Relaxed structures from a DFT study of the intrinsic stacking fault on (111) in a random fcc Ag0.917Al0.083 alloy

They can include metastable forms and reference structures, such as a clean host or a free molecule. Learned potentials proposed many of the starting structures, and made any amorphous part.

The alloy (Ag66Al6), relaxed in r2SCAN:
72
Lattice="8.6738 -5.0078 0 0 10.0156 0 -1.4456 0.8346 14.1802" pbc="T T T"
Ag 1.462 -0.821 1.141
Al 7.231 4.196 1.147
Ag 4.341 -0.813 1.186
Ag 7.233 -0.818 1.195
Ag -0.023 1.658 1.208
Ag 2.891 1.662 1.166
Ag 5.822 1.736 1.24
Ag 1.424 4.191 1.204
Ag 4.341 4.178 1.181
Ag -0.026 6.738 1.235
Ag 2.889 6.674 1.199
Ag 5.796 6.656 1.196
Al 7.236 2.503 3.549
Ag 5.823 4.941 3.513
Ag -0.029 9.943 3.502
Ag 4.361 -2.498 3.552
Ag 7.231 -2.505 3.572
Ag 2.894 -0.005 3.558
Ag 5.809 0.057 3.595
Ag 1.428 2.501 3.556
Ag 4.315 2.497 3.564
Ag 2.886 5.003 3.569
Ag -0.032 5.067 3.615
Ag 1.46 7.506 3.562
Ag 5.798 -1.644 5.93
Ag 1.425 0.795 5.888
Al 7.201 0.815 5.941
Ag 2.875 3.325 5.943
Ag 5.815 3.278 5.881
Ag 0.004 3.359 5.942
Ag 4.372 5.832 5.884
Ag 7.237 5.823 5.927
Ag -0.038 8.27 5.885
Ag 2.893 8.322 5.927
Ag 4.336 0.819 5.957
Ag 1.437 5.802 5.981
Ag 4.319 4.171 8.248
Ag 4.32 -0.846 8.318
Ag 7.254 -0.837 8.259
Ag 0.015 1.69 8.283
Ag 2.879 1.684 8.294
Ag 5.814 1.669 8.276
Al 1.472 4.146 8.321
Ag 7.237 4.165 8.323
Ag 2.874 6.644 8.284
Ag -0.015 6.66 8.283
Ag 5.778 6.668 8.277
Ag 1.443 9.182 8.263
Ag 7.201 -2.5 10.645
Ag 5.797 0.032 10.637
Ag 4.402 2.509 10.638
Ag -0.006 5.02 10.615
Ag 2.886 4.991 10.621
Ag 5.795 4.988 10.643
Ag 1.405 7.515 10.635
Ag -0.002 0.003 10.675
Ag 2.873 0.019 10.675
Ag 1.441 2.505 10.651
Al 7.223 2.511 10.655
Ag 4.319 7.506 10.654
Ag 7.239 -4.152 13.034
Ag 2.869 -1.634 13.013
Ag 5.774 -1.632 13
Al 1.45 0.85 12.993
Ag 4.305 0.859 13.029
Ag 7.231 0.872 12.986
Ag 0.003 3.331 13.008
Ag 2.882 3.312 12.998
Ag 5.805 3.361 13.025
Ag 1.453 5.839 13.003
Ag 4.348 5.842 13.018
Ag 0.008 8.361 12.984

The alloy (Ag66Al6), relaxed in r2SCAN:
72
Lattice="8.6738 -5.0078 0 0 10.0156 0 0 -1.6693 14.1799" pbc="T T T"
Ag 7.244 -4.183 1.19
Ag 5.786 -1.68 1.199
Ag 2.854 -1.642 1.163
Ag 1.451 0.833 1.177
Ag 4.325 0.834 1.156
Ag 7.256 0.848 1.203
Ag 2.902 3.347 1.198
Ag 5.814 3.339 1.186
Al 8.658 3.35 1.191
Ag 0.01 3.363 1.214
Ag 1.423 5.87 1.2
Ag 4.336 5.852 1.177
Ag 0.009 -0.017 3.516
Ag 5.785 0.015 3.541
Al 8.67 0.009 3.525
Ag 7.256 2.489 3.539
Ag 2.878 5.016 3.548
Ag 1.423 7.501 3.529
Ag 4.334 -2.495 3.553
Ag 7.258 -2.448 3.595
Ag 2.895 0.017 3.563
Ag 4.332 2.508 3.558
Ag 1.414 2.557 3.607
Ag 5.784 5.025 3.561
Ag 7.247 -4.152 5.917
Ag 2.878 -1.698 5.906
Ag 5.785 -1.68 5.943
Al 8.653 -1.682 5.926
Ag 4.325 0.828 5.948
Ag 7.26 0.78 5.873
Ag 1.447 0.85 5.936
Ag 5.805 3.333 5.904
Ag 1.404 5.772 5.871
Ag 4.33 5.823 5.926
Ag 0.007 8.342 5.937
Ag 2.878 3.302 5.967
Ag 5.768 -3.349 8.306
Ag 1.463 -0.808 8.291
Ag 4.33 -0.816 8.293
Ag 7.258 -0.837 8.269
Ag 0.024 1.669 8.25
Al 2.911 1.65 8.316
Ag 5.768 1.665 8.255
Ag 4.313 4.138 8.288
Ag 1.431 4.155 8.272
Ag 7.222 4.168 8.286
Ag 0.006 6.669 8.314
Ag 2.883 6.677 8.261
Ag 8.647 -5.008 10.649
Ag 7.243 -2.482 10.632
Ag 2.891 -0.001 10.65
Ag 5.851 -0.001 10.644
Ag 1.443 2.51 10.604
Ag 4.325 2.484 10.618
Ag 2.84 5.007 10.643
Ag 5.762 5.006 10.649
Ag 4.319 -2.489 10.661
Al 8.672 -0.008 10.651
Ag 7.243 2.477 10.651
Ag 1.441 7.504 10.675
Ag 7.226 -4.162 13.01
Al 2.911 -1.653 12.98
Ag 5.762 -1.671 13.016
Ag 1.461 0.816 13.002
Ag 4.34 0.816 12.993
Ag 7.265 0.838 13.023
Ag 0.01 3.34 12.967
Ag 2.893 3.331 13.009
Ag 5.775 3.342 12.987
Ag 1.432 5.864 13.015
Ag 4.308 5.877 12.998
Ag 0.029 8.348 13.041

The alloy (Ag66Al6), relaxed in r2SCAN:
72
Lattice="8.6738 -5.0078 0 0 10.0156 0 1.4456 0.8346 14.1821" pbc="T T T"
Ag 2.868 8.38 1.134
Ag 5.799 -1.669 1.192
Ag 8.68 -1.652 1.168
Ag 1.446 0.821 1.152
Ag 4.32 0.846 1.167
Ag 7.252 0.895 1.212
Ag 2.866 3.377 1.21
Ag 5.779 3.357 1.155
Al 8.644 3.358 1.168
Ag 7.237 5.823 1.178
Ag 1.398 5.924 1.237
Ag 4.314 5.871 1.193
Ag 8.675 -3.325 3.544
Ag 4.315 -0.847 3.536
Ag 7.226 -0.817 3.537
Ag 2.876 1.669 3.549
Ag 7.253 4.12 3.511
Ag 4.346 4.167 3.542
Ag 1.409 9.142 3.483
Ag 5.786 1.664 3.558
Al 8.654 1.659 3.555
Ag 1.416 4.232 3.597
Ag 2.847 6.667 3.61
Ag 5.778 6.661 3.554
Ag 5.792 -1.685 5.916
Ag 8.691 -1.672 5.934
Ag 1.454 0.803 5.918
Ag 4.346 0.815 5.909
Ag 7.288 0.83 5.892
Ag 5.772 3.337 5.943
Ag 8.712 3.274 5.863
Ag 2.894 3.351 5.929
Al 1.454 5.833 5.934
Ag 7.247 5.819 5.894
Ag 2.891 8.318 5.934
Ag 4.312 5.812 5.956
Ag 1.481 4.172 8.248
Ag 8.674 -3.353 8.283
Ag 4.351 -0.832 8.286
Ag 7.224 -0.839 8.292
Ag 2.915 1.687 8.282
Ag 5.794 1.681 8.28
Ag 8.716 1.665 8.26
Al 4.361 4.152 8.306
Ag 7.217 4.165 8.259
Ag 5.767 6.64 8.282
Ag 2.885 6.652 8.287
Ag 1.452 9.171 8.319
Ag 7.211 -2.499 10.638
Ag 8.693 0.026 10.636
Ag 1.424 2.506 10.635
Ag 4.344 2.501 10.636
Ag 7.299 2.503 10.644
Ag 2.896 5.007 10.615
Ag 5.771 4.99 10.622
Al 1.446 7.508 10.635
Ag 4.291 7.508 10.644
Ag 2.89 -0.008 10.674
Ag 5.775 0.017 10.671
Ag 8.686 4.986 10.651
Ag 8.671 -1.658 12.998
Ag 5.757 -1.638 13.002
Ag 1.467 0.839 13.028
Ag 7.206 0.84 13.03
Al 4.361 0.861 12.977
Ag 2.907 3.321 12.996
Ag 5.77 3.324 12.996
Ag 8.7 3.347 13.011
Ag 4.329 5.846 13.029
Ag 1.454 5.856 12.968
Ag 7.206 5.858 12.981
Ag 2.87 8.365 13.006

The alloy (Ag66Al6), relaxed in r2SCAN:
72
Lattice="8.6738 -5.0078 0 0 10.0156 0 -1.4456 0.8346 14.1843" pbc="T T T"
Ag 2.88 -1.628 1.121
Ag 5.779 3.358 1.149
Ag 5.813 -1.656 1.208
Ag 1.45 0.821 1.159
Ag 4.316 0.849 1.16
Ag 7.258 0.894 1.214
Ag 0.006 3.359 1.168
Ag 2.87 3.378 1.223
Ag 7.247 5.817 1.178
Ag 1.403 5.923 1.219
Ag 4.336 5.869 1.176
Al -0.018 8.372 1.158
Ag 5.799 -3.34 3.539
Ag 4.324 -0.829 3.536
Ag 0.005 1.679 3.536
Ag 5.758 1.674 3.531
Ag 7.253 4.117 3.506
Ag 2.897 6.686 3.542
Ag 1.41 9.133 3.483
Ag 7.253 -0.77 3.584
Ag 2.861 1.678 3.555
Ag 1.4 4.249 3.596
Ag 4.327 4.187 3.556
Al -0.012 6.688 3.551
Ag 7.223 -2.499 5.891
Ag 2.869 -0.007 5.893
Ag 5.783 -0.013 5.931
Ag 7.256 2.446 5.87
Ag 4.343 2.487 5.907
Al -0.021 4.997 5.934
Ag 5.796 4.982 5.904
Ag 1.408 7.476 5.854
Ag 4.324 7.5 5.909
Ag -0.007 10.017 5.906
Ag 1.412 2.557 5.951
Ag 2.843 4.99 5.97
Ag 7.291 -0.862 8.233
Ag 0.023 6.614 8.241
Ag 4.34 -0.838 8.288
Ag 0.014 1.65 8.298
Ag 2.889 1.683 8.276
Ag 5.81 1.668 8.303
Al 1.468 4.138 8.323
Ag 7.251 4.127 8.299
Ag 4.316 4.164 8.28
Ag 2.884 6.66 8.286
Ag 5.789 6.657 8.272
Ag 1.459 9.163 8.26
Ag 7.208 -2.509 10.641
Ag 5.801 0.006 10.636
Ag 1.45 2.5 10.638
Al 7.249 2.495 10.625
Ag 0.003 5.014 10.609
Ag 2.879 4.993 10.623
Ag 5.811 4.973 10.641
Ag 1.401 7.505 10.642
Ag 4.328 7.51 10.64
Ag 2.885 0.013 10.659
Ag 4.404 2.495 10.658
Ag 0.007 9.999 10.678
Ag 7.259 -4.171 13.029
Ag 5.781 -1.664 13.011
Ag 2.873 -1.636 12.997
Ag 4.319 0.837 13.035
Ag 7.236 0.845 12.957
Al 1.469 0.852 12.965
Ag 0.02 3.32 13.001
Ag 2.879 3.322 12.997
Ag 5.819 3.339 13.013
Ag 1.443 5.84 13.028
Ag 4.325 5.853 12.974
Ag -0.012 8.361 13.005

The alloy (Ag66Al6), relaxed in r2SCAN:
72
Lattice="8.6738 -5.0078 0 0 10.0156 0 0 -1.6693 14.1772" pbc="T T T"
Ag 2.881 -1.635 1.122
Al 8.657 3.356 1.146
Ag 7.25 -4.201 1.184
Ag 5.813 -1.656 1.21
Ag 1.45 0.811 1.17
Ag 4.32 0.843 1.158
Ag 7.257 0.895 1.218
Ag 0.011 3.355 1.174
Ag 2.874 3.376 1.214
Ag 5.783 3.354 1.155
Ag 1.409 5.915 1.224
Ag 4.342 5.863 1.183
Ag 5.814 -3.338 3.545
Ag 1.416 -0.904 3.488
Ag 4.334 -0.836 3.534
Ag 0.013 1.675 3.544
Ag 5.756 1.669 3.542
Ag 7.261 4.106 3.503
Al 0.002 6.672 3.544
Ag 2.91 6.675 3.542
Ag 7.262 -0.769 3.581
Ag 2.87 1.671 3.554
Ag 1.417 4.24 3.601
Ag 4.338 4.174 3.556
Ag 4.339 -2.527 5.9
Ag 7.251 -2.468 5.908
Ag 0.01 -0.006 5.894
Ag 2.869 -0.041 5.88
Ag 5.777 -0.016 5.926
Al 8.653 -0.018 5.948
Ag 7.254 2.44 5.863
Ag 1.442 2.542 5.94
Ag 4.321 2.495 5.935
Ag 5.817 4.993 5.882
Ag 1.409 7.435 5.86
Ag 2.884 4.975 5.967
Ag 7.229 -4.164 8.254
Ag 2.87 -1.69 8.252
Ag 5.751 -1.694 8.286
Ag 4.319 0.835 8.273
Ag 7.247 0.822 8.262
Ag 1.465 0.868 8.264
Al 2.925 3.308 8.29
Ag 5.776 3.326 8.253
Ag 0.021 3.367 8.293
Ag 1.421 5.82 8.273
Ag 4.32 5.801 8.275
Ag 0.001 8.367 8.264
Ag 8.668 -4.999 10.632
Ag 7.241 -2.473 10.64
Ag 5.825 0.008 10.633
Al 8.65 0.021 10.632
Ag 1.449 2.529 10.618
Ag 4.327 2.505 10.611
Ag 7.249 2.479 10.633
Ag 2.849 4.98 10.598
Ag 5.792 5.018 10.635
Ag 4.319 -2.505 10.66
Ag 2.889 -0.031 10.659
Ag 1.438 7.483 10.659
Ag 7.226 -4.167 13.01
Al 2.911 -1.654 12.965
Ag 5.761 -1.664 13.023
Ag 1.463 0.815 13.006
Ag 4.329 0.824 12.995
Ag 7.258 0.839 13.002
Ag 2.89 3.342 13.019
Ag 0.005 3.351 12.963
Ag 5.775 3.351 12.973
Ag 1.434 5.85 12.989
Ag 4.316 5.87 12.992
Ag 0.031 8.349 13.016

The alloy (Ag66Al6), relaxed in r2SCAN:
72
Lattice="8.6738 -5.0078 0 0 10.0156 0 1.4456 0.8346 14.1799" pbc="T T T"
Ag 4.323 0.838 1.145
Al 8.635 3.355 1.143
Ag 2.89 8.383 1.137
Ag 5.819 -1.656 1.199
Ag 8.68 -1.658 1.181
Ag 1.447 0.805 1.155
Ag 7.255 0.893 1.215
Ag 2.867 3.376 1.206
Ag 5.779 3.353 1.158
Ag 7.246 5.815 1.179
Ag 1.401 5.907 1.216
Ag 4.334 5.862 1.182
Ag 8.683 -3.342 3.544
Ag 4.339 -0.838 3.534
Ag 2.872 1.667 3.533
Ag 5.759 1.669 3.54
Al 8.665 1.666 3.537
Ag 7.259 4.111 3.504
Ag 2.901 6.674 3.542
Ag 5.809 6.675 3.541
Ag 1.408 9.113 3.489
Ag 7.26 -0.773 3.583
Ag 1.411 4.236 3.595
Ag 4.332 4.172 3.552
Ag 7.247 -2.477 5.904
Ag 2.874 -0.036 5.87
Ag 5.785 -0.013 5.937
Al 8.654 -0.021 5.933
Ag 7.257 2.444 5.869
Ag 1.451 2.525 5.917
Ag 4.321 2.493 5.925
Ag 5.816 4.994 5.88
Ag 8.683 4.994 5.914
Ag 1.406 7.434 5.864
Ag 4.341 7.489 5.902
Ag 2.88 4.97 5.963
Ag 8.704 -1.669 8.237
Ag 5.759 3.332 8.245
Ag 2.895 8.348 8.24
Ag 5.769 -1.68 8.292
Ag 7.256 0.84 8.273
Ag 1.47 0.863 8.264
Ag 4.326 0.852 8.272
Al 2.912 3.32 8.3
Ag 8.674 3.329 8.288
Ag 1.432 5.829 8.269
Ag 4.321 5.812 8.262
Ag 7.231 5.839 8.259
Ag 8.671 -3.346 10.632
Ag 7.271 -0.81 10.624
Ag 2.907 1.674 10.641
Al 8.682 1.675 10.633
Ag 7.234 4.146 10.63
Ag 1.452 4.183 10.593
Ag 4.323 4.181 10.605
Ag 2.86 6.7 10.627
Ag 5.775 6.681 10.63
Ag 1.426 9.152 10.615
Ag 4.336 -0.81 10.664
Ag 5.822 1.662 10.653
Ag 8.686 -1.68 13.003
Ag 5.78 -1.63 12.997
Ag 1.474 0.817 13.001
Ag 7.23 0.848 12.993
Al 4.361 0.862 12.961
Ag 2.902 3.319 13.003
Ag 5.748 3.335 12.999
Ag 8.678 3.327 12.99
Ag 1.425 5.837 12.954
Ag 4.316 5.858 13.004
Ag 7.21 5.853 12.983
Ag 2.895 8.38 13.03

The alloy (Ag66Al6), relaxed in r2SCAN:
72
Lattice="8.6738 -5.0078 0 0 10.0156 0 -1.4456 0.8346 14.1799" pbc="T T T"
Ag 1.443 -0.827 1.192
Ag 4.353 -0.84 1.183
Ag 7.267 -0.828 1.172
Ag 5.782 1.645 1.16
Ag 0.006 1.697 1.194
Ag 2.872 1.698 1.21
Al 1.453 4.167 1.191
Ag 4.305 4.15 1.197
Ag 7.22 4.17 1.194
Ag 0.043 6.653 1.2
Ag 2.898 6.667 1.231
Ag 5.769 6.669 1.22
Al 4.358 -2.485 3.525
Ag 1.446 2.514 3.536
Ag 7.215 2.515 3.532
Ag 7.205 -2.498 3.579
Ag 0.002 0.004 3.565
Ag 2.916 -0.028 3.56
Ag 5.771 -0.017 3.552
Ag 4.34 2.503 3.584
Ag 0.028 5.002 3.551
Ag 2.877 5.021 3.555
Ag 5.767 5.038 3.562
Ag 1.475 7.511 3.587
Ag 7.262 -4.159 5.944
Ag 5.767 -1.658 5.899
Ag 1.455 0.849 5.91
Ag 7.231 0.848 5.887
Ag 5.786 3.361 5.922
Al 1.426 5.863 5.892
Ag 4.325 5.88 5.861
Ag 0.019 8.319 5.92
Ag 2.897 8.325 5.907
Ag 4.32 0.87 5.954
Ag 0.028 3.398 5.955
Ag 2.851 3.416 5.961
Ag 0.032 6.615 8.241
Ag 2.857 6.615 8.229
Ag 1.455 -0.831 8.28
Ag 4.317 -0.833 8.291
Ag 7.204 -0.834 8.284
Ag 0.031 1.731 8.32
Ag 2.854 1.737 8.335
Ag 5.785 1.672 8.29
Al 1.436 4.176 8.288
Ag 4.347 4.177 8.283
Ag 7.254 4.175 8.284
Ag 5.777 6.678 8.272
Ag 0.018 0.027 10.646
Ag 7.265 2.49 10.625
Ag 0.027 4.95 10.609
Ag 2.847 4.944 10.608
Ag 5.78 4.989 10.642
Ag 1.452 7.5 10.643
Ag 4.312 7.474 10.618
Ag 7.225 -2.518 10.666
Ag 2.892 0.029 10.67
Ag 5.769 -0.003 10.68
Al 1.407 2.488 10.682
Ag 4.336 2.467 10.687
Ag 5.748 -1.665 13.005
Ag 2.902 -1.65 13.002
Al 4.361 0.807 13.044
Ag 7.23 0.821 13.011
Ag 1.474 0.852 13.004
Ag 2.895 3.305 12.974
Ag 5.78 3.299 13.007
Ag 0.004 3.35 13.015
Ag 4.316 5.827 13
Ag 7.21 5.832 13.021
Ag 0.012 8.357 13.002
Ag 1.425 5.848 13.05

The alloy (Ag66Al6), relaxed in r2SCAN:
72
Lattice="8.6738 -5.0078 0 0 10.0156 0 0 -1.6693 14.1772" pbc="T T T"
Ag 7.219 -4.174 1.214
Ag 2.886 -1.679 1.193
Ag 5.781 -1.638 1.166
Ag 7.211 0.835 1.165
Ag 1.467 0.86 1.191
Ag 4.329 0.863 1.166
Ag 0.042 3.331 1.191
Al 2.868 3.318 1.193
Ag 5.74 3.366 1.227
Ag 1.458 5.812 1.185
Ag 4.34 5.817 1.207
Ag 0.01 8.337 1.189
Ag 8.642 0.025 3.539
Ag 7.211 2.545 3.55
Ag 2.912 4.979 3.531
Al 5.816 5.039 3.535
Ag 8.667 -4.996 3.571
Ag 4.356 -2.537 3.56
Ag 7.21 -2.505 3.552
Ag 2.892 -0.02 3.561
Ag 5.762 0.021 3.573
Ag 1.464 2.517 3.563
Ag 4.313 2.526 3.552
Ag 1.446 7.503 3.57
Ag 7.212 -4.165 5.89
Ag 2.902 -1.664 5.93
Ag 8.668 -1.653 5.898
Ag 5.76 -1.628 5.944
Ag 7.23 0.858 5.925
Al 2.871 3.357 5.877
Ag 5.775 3.371 5.858
Ag 1.469 5.806 5.917
Ag 4.334 5.804 5.885
Ag 0.034 8.361 5.943
Ag 1.471 0.899 5.962
Ag 4.3 0.911 5.965
Ag 1.48 4.107 8.243
Ag 4.308 4.106 8.224
Ag 5.761 -3.34 8.271
Ag 8.647 -3.338 8.283
Ag 1.479 -0.768 8.321
Ag 4.308 -0.766 8.337
Ag 7.225 -0.834 8.291
Al 2.894 1.674 8.281
Ag 5.801 1.672 8.282
Ag 7.23 4.172 8.269
Ag 0.032 6.677 8.28
Ag 2.904 6.671 8.281
Ag 1.475 2.444 10.607
Ag 4.3 2.431 10.601
Ag 7.233 2.483 10.642
Ag 0.031 4.995 10.615
Ag 5.765 4.97 10.611
Ag 1.467 7.54 10.641
Ag 4.341 -2.481 10.655
Ag 7.211 -2.513 10.667
Ag 0.001 -0.015 10.67
Al 2.875 -0.017 10.679
Ag 5.772 -0.034 10.702
Ag 2.902 4.992 10.651
Ag 7.22 -4.163 13.007
Ag 2.923 -1.672 12.986
Al 5.802 -1.685 13.037
Ag 8.652 -1.675 12.979
Ag 1.475 0.83 12.999
Ag 4.326 0.827 13.013
Ag 7.208 0.808 13.01
Ag 2.896 3.326 13.039
Ag 5.781 3.335 12.983
Ag 8.666 3.327 13.029
Ag 1.443 5.836 12.992
Ag 4.354 5.862 12.996

The alloy (Ag66Al6), relaxed in r2SCAN:
72
Lattice="8.6738 -5.0078 0 0 10.0156 0 1.4456 0.8346 14.1843" pbc="T T T"
Ag 4.344 0.851 1.145
Ag 5.787 -1.665 1.185
Ag 8.741 -1.66 1.166
Ag 7.222 0.822 1.164
Ag 1.474 0.869 1.182
Al 2.912 3.348 1.198
Ag 5.738 3.345 1.182
Ag 8.665 3.34 1.183
Ag 1.465 5.836 1.188
Ag 4.34 5.836 1.214
Ag 7.216 5.857 1.2
Ag 2.871 8.352 1.182
Ag 8.652 -3.33 3.544
Ag 4.351 -0.815 3.525
Ag 7.226 -0.848 3.547
Ag 2.914 1.715 3.524
Ag 8.677 1.672 3.535
Ag 1.473 4.175 3.52
Ag 7.221 4.19 3.537
Al 5.804 6.712 3.5
Ag 5.796 1.688 3.563
Ag 4.36 4.236 3.583
Ag 2.955 6.704 3.591
Ag 1.453 9.201 3.551
Ag 5.749 -1.722 5.872
Ag 8.68 -1.653 5.916
Ag 4.33 0.834 5.918
Ag 7.206 0.842 5.93
Ag 1.459 0.86 5.919
Ag 8.661 3.35 5.914
Ag 1.446 5.855 5.893
Al 4.316 5.853 5.889
Ag 7.18 5.86 5.853
Ag 2.886 8.341 5.932
Ag 2.919 3.397 5.954
Ag 5.745 3.374 5.969
Ag 2.916 6.613 8.239
Ag 5.737 6.602 8.227
Ag 8.664 -3.353 8.267
Ag 4.342 -0.845 8.288
Ag 7.198 -0.843 8.268
Ag 2.916 1.725 8.318
Ag 5.747 1.717 8.341
Ag 8.661 1.663 8.288
Ag 1.421 4.168 8.293
Al 4.325 4.162 8.272
Ag 7.234 4.164 8.281
Ag 1.462 9.182 8.285
Ag 7.206 -2.544 10.601
Ag 2.91 0.025 10.645
Ag 2.921 4.949 10.609
Ag 5.74 4.927 10.604
Ag 8.673 4.981 10.647
Ag 1.476 7.498 10.615
Ag 5.787 0.013 10.665
Ag 8.653 -0.015 10.663
Ag 1.442 2.484 10.674
Al 4.319 2.478 10.666
Ag 7.217 2.462 10.702
Ag 4.343 7.491 10.655
Ag 5.802 -1.65 13.006
Ag 8.661 -1.653 13.011
Ag 1.434 0.825 13.034
Ag 4.368 0.833 12.979
Al 7.251 0.817 13.043
Ag 2.928 3.338 12.995
Ag 5.771 3.324 13.003
Ag 8.656 3.305 13.011
Ag 1.427 5.84 12.973
Ag 7.225 5.845 12.98
Ag 2.89 8.341 12.997
Ag 4.345 5.832 13.051

The alloy (Ag66Al6), relaxed in r2SCAN:
72
Lattice="8.6738 -5.0078 0 0 10.0156 0 -1.4456 0.8346 14.1821" pbc="T T T"
Ag 4.336 0.843 1.15
Ag 7.217 -4.156 1.201
Ag 5.79 -1.666 1.188
Ag 7.22 0.817 1.153
Ag 1.458 0.856 1.173
Ag 0.071 3.34 1.179
Al 2.892 3.342 1.189
Ag 5.736 3.343 1.179
Ag 1.465 5.816 1.188
Ag 4.342 5.843 1.209
Ag -0.017 8.342 1.186
Ag 2.87 8.345 1.189
Al 5.806 -3.317 3.518
Ag 4.36 -0.852 3.542
Ag 1.446 -0.82 3.541
Ag 7.24 -0.847 3.543
Ag 2.898 1.68 3.505
Ag 5.797 1.666 3.537
Ag 4.331 4.198 3.537
Ag 7.212 4.21 3.542
Ag -0.004 6.682 3.532
Ag -0.012 1.678 3.565
Ag 1.487 4.177 3.564
Ag 2.927 6.678 3.576
Ag 7.218 -2.503 5.881
Ag 0.019 0.023 5.93
Ag 2.9 0.032 5.905
Ag 5.792 0.02 5.915
Ag 4.337 2.532 5.89
Ag 7.238 2.52 5.908
Ag 0.06 5.013 5.931
Al 2.9 5.018 5.89
Ag 5.757 5.038 5.868
Ag 1.463 7.514 5.89
Ag 4.339 7.499 5.895
Ag 1.484 2.568 5.961
Ag 4.293 4.183 8.214
Ag 2.862 6.618 8.227
Ag 5.792 -3.333 8.282
Ag 4.322 -0.835 8.275
Ag 7.232 -0.829 8.265
Ag 0.024 1.722 8.313
Ag 2.855 1.708 8.341
Ag 5.761 1.682 8.288
Al 1.425 4.183 8.269
Ag 7.223 4.189 8.27
Ag -0.002 6.659 8.287
Ag 1.447 9.168 8.28
Ag 0.009 0.019 10.646
Ag 7.244 2.503 10.632
Ag 0.024 4.948 10.612
Ag 2.844 4.927 10.586
Ag 5.76 4.979 10.631
Ag 4.312 7.474 10.614
Ag 7.224 -2.523 10.669
Ag 2.892 0.014 10.671
Ag 5.766 -0.012 10.657
Al 1.416 2.484 10.656
Ag 4.314 2.47 10.689
Ag 1.452 7.494 10.656
Ag 2.907 -1.652 13.01
Ag 5.77 -1.654 13.01
Ag 1.467 0.83 12.978
Al 4.361 0.808 13.029
Ag 7.206 0.829 12.976
Ag 0.026 3.331 12.995
Ag 2.87 3.32 13
Ag 5.757 3.307 13.004
Ag 1.454 5.828 13.038
Ag 4.329 5.839 12.977
Ag 7.206 5.827 13.025
Ag -0.003 8.335 13.008

The alloy (Ag66Al6), relaxed in r2SCAN:
72
Lattice="8.6738 -5.0078 0 0 10.0156 0 0 -1.6693 14.1799" pbc="T T T"
Ag 4.332 0.842 1.149
Ag 7.216 -4.153 1.206
Ag 2.864 -1.669 1.176
Ag 5.782 -1.668 1.175
Ag 7.21 0.819 1.164
Ag 1.461 0.862 1.173
Ag 0.068 3.34 1.18
Al 2.89 3.346 1.173
Ag 5.731 3.339 1.181
Ag 8.653 3.34 1.175
Ag 1.461 5.82 1.192
Ag 4.335 5.836 1.22
Al 5.802 -3.319 3.508
Ag 4.354 -0.861 3.534
Ag 7.221 -0.853 3.532
Ag 1.439 -0.829 3.538
Ag 2.897 1.677 3.51
Ag 8.659 1.68 3.518
Ag 7.204 4.208 3.536
Ag 8.659 -3.335 3.57
Ag 5.775 1.669 3.563
Ag 1.476 4.175 3.555
Ag 4.322 4.192 3.552
Ag 2.915 6.677 3.574
Ag 4.338 -2.52 5.889
Ag 7.216 -2.497 5.876
Ag 0.023 0.005 5.921
Ag 2.898 0.005 5.888
Ag 5.769 0.029 5.918
Ag 7.221 2.523 5.898
Ag 0.002 5.018 5.882
Al 2.87 5.021 5.898
Ag 5.769 5.044 5.857
Ag 1.464 7.49 5.907
Ag 1.478 2.558 5.951
Ag 4.295 2.574 5.953
Ag 1.475 5.786 8.229
Ag 4.306 5.789 8.217
Ag 7.224 -4.177 8.266
Ag 2.9 -1.652 8.308
Ag 5.786 -1.686 8.261
Ag 1.473 0.849 8.285
Ag 4.314 0.846 8.295
Ag 7.226 0.826 8.272
Ag 0.003 3.323 8.283
Al 2.887 3.329 8.299
Ag 5.769 3.33 8.276
Ag 0.001 8.329 8.263
Ag 4.342 -2.502 10.647
Ag 0.031 0 10.638
Al 2.875 -0.011 10.634
Ag 1.474 2.491 10.621
Ag 4.314 2.476 10.625
Ag 7.227 2.494 10.647
Ag 0.004 5.019 10.625
Ag 2.901 4.984 10.61
Ag 5.793 4.999 10.626
Ag 1.462 7.521 10.634
Ag 7.216 -2.503 10.668
Ag 5.745 -0.028 10.661
Ag 7.232 -4.155 13.011
Ag 2.921 -1.671 12.963
Al 5.802 -1.686 13.024
Ag 8.653 -1.668 12.988
Ag 1.483 0.831 12.981
Ag 4.323 0.813 12.99
Ag 7.199 0.8 13.006
Ag 2.901 3.337 13.038
Ag 5.785 3.346 12.995
Ag 8.667 3.335 13.017
Ag 1.444 5.832 12.995
Ag 4.352 5.862 13.002
